Relaxed structures: GaAs0.1875Sb0.8125/AlAs on In0.34Al0.66As(001)

Each layer is strained to the substrate's lattice, and an alloy is one quasirandom cell.

Bulk GaAs0.1875Sb0.8125, strained in its (001) plane (GaAs0.1875Sb0.8125), relaxed in r2SCAN+rVV10:
{"group": "C2", "cell": {"a": 11.618, "b": 11.618, "c": 12.419, "beta": 90.0}, "sites": [["As", "2a", 0, 0.2446, 0], ["As", "4c", 0.0006, 0.0027, 0.7524], ["Ga", "4c", 0.115, 0.1248, 0.8755], ["Ga", "4c", 0.1191, 0.1195, 0.3678], ["Ga", "4c", 0.1193, 0.8811, 0.1321], ["Ga", "4c", 0.1202, 0.3674, 0.1158], ["Ga", "4c", 0.1203, 0.882, 0.6337], ["Ga", "4c", 0.1255, 0.6257, 0.877], ["Ga", "4c", 0.126, 0.3743, 0.6227], ["Ga", "4c", 0.1268, 0.6252, 0.3755], ["Sb", "2a", 0, 0.7548, 0], ["Sb", "2b", 0, 0.2456, 0.5], ["Sb", "2b", 0, 0.7547, 0.5], ["Sb", "4c", 0.0007, 0.4975, 0.2479], ["Sb", "4c", 0.2454, 0.0003, 0.4999], ["Sb", "4c", 0.2464, 0.9993, 0.0005], ["Sb", "4c", 0.2481, 0.2501, 0.7518], ["Sb", "4c", 0.2481, 0.2502, 0.2477]]}

Bulk AlAs, strained in its (001) plane (AlAs), relaxed in r2SCAN+rVV10:
{"group": "I-4m2", "cell": {"a": 4.108, "c": 5.52}, "sites": [["Al", "2a", 0, 0, 0], ["As", "2d", 0, 0.5, 0.75]]}

A superlattice of the two layers (24 Al, 29 As, 24 Ga and 19 Sb atoms), relaxed in r2SCAN:
96
Lattice="8.2152 0 0 0 8.2152 0 0 0 35.2161" pbc="T T T"
Ga 8.208 4.107 0.747
Ga 0.08 0.002 0.814
Ga 4.115 4.08 0.783
Ga 4.024 0.029 0.855
As 2.031 0.03 2.316
Sb 6.18 0.02 2.341
Sb 2.036 4.09 2.331
Sb 6.181 4.075 2.38
Ga 2.051 6.265 3.762
Ga 1.975 1.966 3.863
Ga 6.16 6.179 3.897
Ga 6.269 2.018 3.998
As 0.054 2.002 5.427
Sb 4.08 2.014 5.429
Sb 0.041 6.186 5.411
Sb 4.063 6.203 5.418
Ga 0.028 4.005 6.861
Ga 0.083 0.072 6.974
Ga 4.097 4.11 6.95
Ga 4.006 0.001 7.066
As 2.026 0.014 8.501
Sb 6.173 0.013 8.511
Sb 2.039 4.096 8.506
Sb 6.188 4.092 8.504
Ga 2.05 1.957 9.994
Ga 2.038 6.261 9.981
Ga 6.158 2.038 10.116
Ga 6.173 6.176 10.096
Sb 0.038 2.014 11.641
Sb 4.062 2.012 11.64
Sb 0.038 6.207 11.643
Sb 4.067 6.203 11.649
Ga 0.026 4.111 13.16
Ga 4.076 4.09 13.185
Ga 0.089 0.004 13.296
Ga 4.01 0.021 13.32
Sb 6.176 4.081 14.739
As 2.032 0.031 14.799
Sb 6.174 0.02 14.797
Sb 2.034 4.097 14.785
Ga 2.049 6.263 16.238
Ga 1.966 1.977 16.334
Ga 6.158 6.145 16.311
Ga 6.266 2.062 16.406
As 0.025 2.039 17.877
Sb 4.097 2.041 17.861
Sb 0.017 6.173 17.857
Sb 4.085 6.176 17.863
Al 8.214 0.092 19.388
Al 0.024 4.012 19.362
Al 4.113 0.007 19.489
Al 4.084 4.103 19.46
As 2.03 0.018 20.82
As 6.189 0.019 20.822
As 2.028 4.088 20.823
As 6.186 4.09 20.78
Al 2.05 2.052 22.22
Al 6.165 2.063 22.206
Al 2.03 6.162 22.184
Al 6.187 6.154 22.172
As 4.111 6.159 23.541
As 4.111 2.056 23.583
As 8.212 2.057 23.594
As 8.213 6.159 23.586
Al 4.11 8.207 24.948
Al 0 4.109 24.969
Al 4.108 4.116 24.951
Al 8.213 8.214 24.966
As 2.058 4.111 26.339
As 6.158 4.111 26.339
As 2.058 8.212 26.339
As 6.158 8.212 26.34
Al 2.057 2.056 27.721
Al 6.16 2.054 27.718
Al 2.055 6.159 27.725
Al 6.16 6.161 27.722
As 4.11 2.057 29.103
As 8.213 2.057 29.103
As 4.11 6.159 29.103
As 8.213 6.158 29.102
Al 4.107 -0.001 30.477
Al 4.116 4.109 30.49
Al 8.207 4.111 30.493
Al 0.001 8.212 30.48
As 2.057 4.112 31.857
As 6.158 4.112 31.896
As 2.057 8.211 31.857
As 6.158 8.211 31.856
Al 2.054 2.055 33.224
Al 2.065 6.159 33.243
Al 6.161 2.032 33.251
Al 6.152 6.184 33.269
As 0.013 2.038 34.605
As 4.093 2.035 34.611
As 0.014 6.178 34.612
As 4.095 6.178 34.661
